Relaxed structures: Im-3m Mo(110) on I-42d AgAlTe2(101)

12 cells of Mo(110) on 2 of AgAlTe2(101), with [001] along [010]; the film is strained by +1.8% and +0.6% in the plane and −0.8% along its normal. The learned potential PET-MAD placed the film on the substrate, for up to three pairs of terminations. DFT then relaxed up to 6 Å on each side of the interface, with the rest of the substrate held and the rest of the film rigid, and the same atoms of each slab alone.

The interface (Ag16Al16Mo72Te32), relaxed in r2SCAN+rVV10:
136
Lattice="6.3378 0 0 0 13.5972 0 0 0 48" pbc="T T F"
Te 4.115 3.923 7.128
Te 0.946 10.721 7.128
Ag 6.101 2.425 7.946
Ag 2.933 9.223 7.946
Ag 5.958 5.281 8.599
Ag 2.79 12.079 8.599
Te 1.749 1.103 9.058
Te 4.918 7.901 9.058
Al 3.259 3.264 9.476
Al 0.09 10.063 9.476
Te 1.759 5.293 10.298
Te 4.928 12.092 10.298
Al 0.016 0.611 10.977
Al 3.185 7.41 10.977
Te 4.763 2.606 11.549
Te 1.594 9.405 11.549
Ag 0 4.735 12.38
Ag 3.169 11.534 12.38
Te 1.456 0.005 13.081
Te 4.625 6.804 13.081
Ag 3.169 2.074 13.782
Ag 0 8.873 13.782
Te 1.584 4.203 14.596
Te 4.753 11.002 14.596
Al 3.169 6.212 15.184
Al 0 13.011 15.184
Te 4.882 1.482 15.884
Te 1.713 8.281 15.884
Al 0 3.551 16.585
Al 3.169 10.35 16.585
Te 4.753 5.56 17.173
Te 1.584 12.359 17.173
Ag 3.169 0.89 17.987
Ag 0 7.689 17.987
Te 1.456 2.959 18.688
Te 4.625 9.758 18.688
Ag 3.169 5.028 19.389
Ag 0 11.827 19.389
Te 4.753 0.359 20.204
Te 1.584 7.157 20.204
Al 0 2.368 20.791
Al 3.169 9.166 20.791
Te 4.882 4.436 21.492
Te 1.713 11.235 21.492
Al 0 6.505 22.193
Al 3.169 13.304 22.193
Te 1.584 1.716 22.78
Te 4.753 8.514 22.78
Ag 2.964 4.216 23.535
Ag 0.035 10.631 23.647
Ag 2.957 7.295 24.319
Te 4.59 12.687 24.266
Te 0.865 5.712 24.51
Ag 0.077 1.122 24.987
Te 1.778 9.761 25.634
Te 4.563 3.011 25.685
Al 2.911 12.021 26.183
Te 1.412 0.301 27.343
Te 5.127 7.41 27.825
Te 5.041 11.651 27.768
Al 3.66 1.749 27.897
Te 1.903 4.327 27.864
Al 5.313 3.911 28.015
Al 0.714 9.695 28.007
Mo 0.508 12.603 29.812
Mo 2.039 1.226 30.046
Mo 5.248 1.344 30.002
Mo 3.559 3.557 30.011
Mo 3.571 8.056 30.041
Mo 3.643 12.634 30.019
Mo 0.459 3.548 30.102
Mo 5.195 5.782 30.062
Mo 2.048 5.902 30.094
Mo 0.443 8.037 30.054
Mo 5.161 10.246 30.097
Mo 2.067 10.361 30.132
Mo 5.209 12.611 32.131
Mo 0.471 1.24 32.167
Mo 3.644 1.282 32.168
Mo 2.047 3.534 32.216
Mo 5.209 3.528 32.236
Mo 0.46 5.811 32.214
Mo 3.626 5.811 32.199
Mo 5.189 8.055 32.212
Mo 3.636 10.347 32.21
Mo 0.466 10.369 32.161
Mo 2.047 12.631 32.19
Mo 2.032 8.095 32.263
Mo 2.046 1.27 34.388
Mo 5.214 1.264 34.388
Mo 0.456 3.532 34.386
Mo 3.628 3.535 34.388
Mo 2.039 5.802 34.402
Mo 5.21 5.811 34.403
Mo 0.46 8.092 34.39
Mo 3.627 8.078 34.399
Mo 2.038 10.357 34.408
Mo 5.205 10.355 34.386
Mo 0.462 12.61 34.375
Mo 3.631 12.617 34.375
Mo 0.46 1.279 36.59
Mo 3.629 1.279 36.59
Mo 2.044 3.545 36.59
Mo 5.213 3.545 36.59
Mo 0.46 5.811 36.59
Mo 3.629 5.811 36.59
Mo 2.044 8.077 36.59
Mo 5.213 8.077 36.59
Mo 0.46 10.344 36.59
Mo 3.629 10.344 36.59
Mo 2.044 12.61 36.59
Mo 5.213 12.61 36.59
Mo 2.047 1.278 38.802
Mo 5.216 1.278 38.802
Mo 0.463 3.544 38.802
Mo 3.632 3.544 38.802
Mo 2.047 5.811 38.802
Mo 5.216 5.811 38.802
Mo 0.463 8.077 38.802
Mo 3.632 8.077 38.802
Mo 2.047 10.343 38.802
Mo 5.216 10.343 38.802
Mo 0.463 12.609 38.802
Mo 3.632 12.609 38.802
Mo 0.464 1.276 40.882
Mo 3.633 1.276 40.882
Mo 2.049 3.542 40.882
Mo 5.218 3.542 40.882
Mo 0.464 5.808 40.882
Mo 3.633 5.808 40.882
Mo 2.049 8.074 40.882
Mo 5.218 8.074 40.882
Mo 0.464 10.34 40.882
Mo 3.633 10.34 40.882
Mo 2.049 12.607 40.882
Mo 5.218 12.607 40.882

The strained slab of Im-3m Mo(110) alone (Mo72), relaxed in r2SCAN+rVV10:
72
Lattice="6.3378 0 0 0 13.5972 0 0 0 24" pbc="T T F"
Mo 2.032 1.271 6.602
Mo 5.201 1.271 6.602
Mo 0.448 3.537 6.602
Mo 3.617 3.537 6.602
Mo 2.032 5.803 6.602
Mo 5.201 5.803 6.602
Mo 0.448 8.07 6.602
Mo 3.617 8.07 6.602
Mo 2.032 10.336 6.602
Mo 5.201 10.336 6.602
Mo 0.448 12.602 6.602
Mo 3.617 12.602 6.602
Mo 0.448 1.272 8.681
Mo 3.616 1.272 8.681
Mo 2.032 3.538 8.681
Mo 5.201 3.538 8.681
Mo 0.448 5.804 8.681
Mo 3.616 5.804 8.681
Mo 2.032 8.07 8.681
Mo 5.201 8.07 8.681
Mo 0.448 10.336 8.681
Mo 3.616 10.336 8.681
Mo 2.032 12.603 8.681
Mo 5.201 12.603 8.681
Mo 2.032 1.271 10.893
Mo 5.201 1.271 10.893
Mo 0.447 3.538 10.893
Mo 3.616 3.538 10.893
Mo 2.032 5.804 10.893
Mo 5.201 5.804 10.893
Mo 0.447 8.07 10.893
Mo 3.616 8.07 10.893
Mo 2.032 10.336 10.893
Mo 5.201 10.336 10.893
Mo 0.447 12.602 10.893
Mo 3.616 12.602 10.893
Mo 0.447 1.271 13.094
Mo 3.616 1.271 13.094
Mo 2.032 3.538 13.094
Mo 5.201 3.538 13.094
Mo 0.447 5.804 13.094
Mo 3.616 5.804 13.094
Mo 2.032 8.07 13.094
Mo 5.201 8.07 13.094
Mo 0.447 10.336 13.094
Mo 3.616 10.336 13.094
Mo 2.032 12.602 13.094
Mo 5.201 12.602 13.094
Mo 2.035 1.271 15.306
Mo 5.204 1.271 15.306
Mo 0.451 3.537 15.306
Mo 3.619 3.537 15.306
Mo 2.035 5.803 15.306
Mo 5.204 5.803 15.306
Mo 0.451 8.069 15.306
Mo 3.619 8.069 15.306
Mo 2.035 10.335 15.306
Mo 5.204 10.335 15.306
Mo 0.451 12.602 15.306
Mo 3.619 12.602 15.306
Mo 0.452 1.268 17.386
Mo 3.621 1.268 17.386
Mo 2.036 3.534 17.386
Mo 5.205 3.534 17.386
Mo 0.452 5.8 17.386
Mo 3.621 5.8 17.386
Mo 2.036 8.067 17.386
Mo 5.205 8.067 17.386
Mo 0.452 10.333 17.386
Mo 3.621 10.333 17.386
Mo 2.036 12.599 17.386
Mo 5.205 12.599 17.386

The interface (Ag16Al16Mo72Te32), relaxed in r2SCAN+rVV10:
136
Lattice="6.3378 0 0 0 13.5972 0 0 0 48" pbc="T T F"
Te 1.656 1.178 7.052
Te 4.825 7.977 7.052
Te 1.634 5.383 8.01
Te 4.803 12.182 8.01
Al 2.753 3.091 8.304
Al 5.922 9.889 8.304
Al 0.004 0.51 8.929
Al 3.173 7.308 8.929
Te 4.884 2.64 9.658
Te 1.715 9.439 9.658
Ag 0.147 4.862 10.306
Ag 3.316 11.66 10.306
Te 4.602 6.777 11.079
Te 1.433 13.576 11.079
Ag 3.149 2.061 11.757
Ag 6.318 8.859 11.757
Te 1.584 4.203 12.6
Te 4.753 11.002 12.6
Al 3.169 6.212 13.187
Al 0 13.011 13.187
Te 4.882 1.482 13.888
Te 1.713 8.281 13.888
Al 0 3.551 14.589
Al 3.169 10.35 14.589
Te 4.753 5.56 15.176
Te 1.584 12.359 15.176
Ag 3.169 0.89 15.991
Ag 0 7.689 15.991
Te 1.456 2.959 16.692
Te 4.625 9.758 16.692
Ag 3.169 5.028 17.393
Ag 0 11.827 17.393
Te 4.753 0.359 18.207
Te 1.584 7.157 18.207
Al 0 2.368 18.794
Al 3.169 9.166 18.794
Te 4.882 4.436 19.495
Te 1.713 11.235 19.495
Al 0 6.505 20.196
Al 3.169 13.304 20.196
Te 1.584 1.716 20.783
Te 4.753 8.514 20.783
Ag 3.169 3.845 21.598
Ag 0 10.643 21.598
Te 1.456 5.913 22.299
Te 4.625 12.712 22.299
Ag 0 1.184 23
Ag 3.169 7.982 23
Te 4.831 3.347 23.782
Te 1.59 10.079 23.796
Al 3.154 12.117 24.383
Al 0.067 5.352 24.457
Te 1.662 0.577 25.1
Te 4.808 7.288 25.3
Al 3.224 2.61 25.701
Al 6.216 9.47 25.697
Te 4.974 11.706 26.188
Te 1.805 4.729 26.382
Ag 1.077 0.322 27.816
Te 4.385 1.433 27.847
Ag 4.273 5.932 27.85
Ag 6.151 3.711 27.907
Te 1.241 9.251 27.974
Ag 2.902 11.722 27.966
Mo 2.844 0.747 30.086
Mo 4.442 3.104 30.102
Mo 1.24 12.116 30.141
Mo 6 0.779 30.18
Mo 1.328 3.064 30.239
Mo 2.816 5.317 30.207
Mo 5.978 5.375 30.175
Mo 1.267 7.506 30.156
Mo 4.443 7.583 30.216
Mo 2.889 9.839 30.231
Mo 5.996 9.84 30.213
Mo 4.516 12.098 30.214
Mo 1.26 0.755 32.294
Mo 4.428 0.798 32.296
Mo 2.854 3.02 32.296
Mo 6.023 3.06 32.273
Mo 1.263 5.314 32.337
Mo 4.43 5.303 32.289
Mo 2.859 7.57 32.312
Mo 6.021 7.583 32.311
Mo 1.264 9.838 32.297
Mo 2.849 12.121 32.269
Mo 6.022 12.112 32.318
Mo 4.424 9.856 32.355
Mo 2.848 0.772 34.493
Mo 6.02 0.784 34.487
Mo 1.275 3.042 34.503
Mo 4.444 3.042 34.496
Mo 2.844 5.304 34.506
Mo 6.017 5.305 34.503
Mo 1.268 7.582 34.51
Mo 4.436 7.564 34.511
Mo 2.857 9.849 34.499
Mo 6.021 9.839 34.509
Mo 1.271 12.108 34.503
Mo 4.441 12.118 34.505
Mo 1.267 0.777 36.705
Mo 4.436 0.777 36.705
Mo 2.851 3.043 36.705
Mo 6.02 3.043 36.705
Mo 1.267 5.31 36.705
Mo 4.436 5.31 36.705
Mo 2.851 7.576 36.705
Mo 6.02 7.576 36.705
Mo 1.267 9.842 36.705
Mo 4.436 9.842 36.705
Mo 2.851 12.108 36.705
Mo 6.02 12.108 36.705
Mo 2.854 0.777 38.916
Mo 6.023 0.777 38.916
Mo 1.27 3.043 38.916
Mo 4.439 3.043 38.916
Mo 2.854 5.309 38.916
Mo 6.023 5.309 38.916
Mo 1.27 7.575 38.916
Mo 4.439 7.575 38.916
Mo 2.854 9.841 38.916
Mo 6.023 9.841 38.916
Mo 1.27 12.108 38.916
Mo 4.439 12.108 38.916
Mo 1.271 0.774 40.996
Mo 4.44 0.774 40.996
Mo 2.856 3.04 40.996
Mo 6.024 3.04 40.996
Mo 1.271 5.306 40.996
Mo 4.44 5.306 40.996
Mo 2.856 7.573 40.996
Mo 6.024 7.573 40.996
Mo 1.271 9.839 40.996
Mo 4.44 9.839 40.996
Mo 2.856 12.105 40.996
Mo 6.024 12.105 40.996
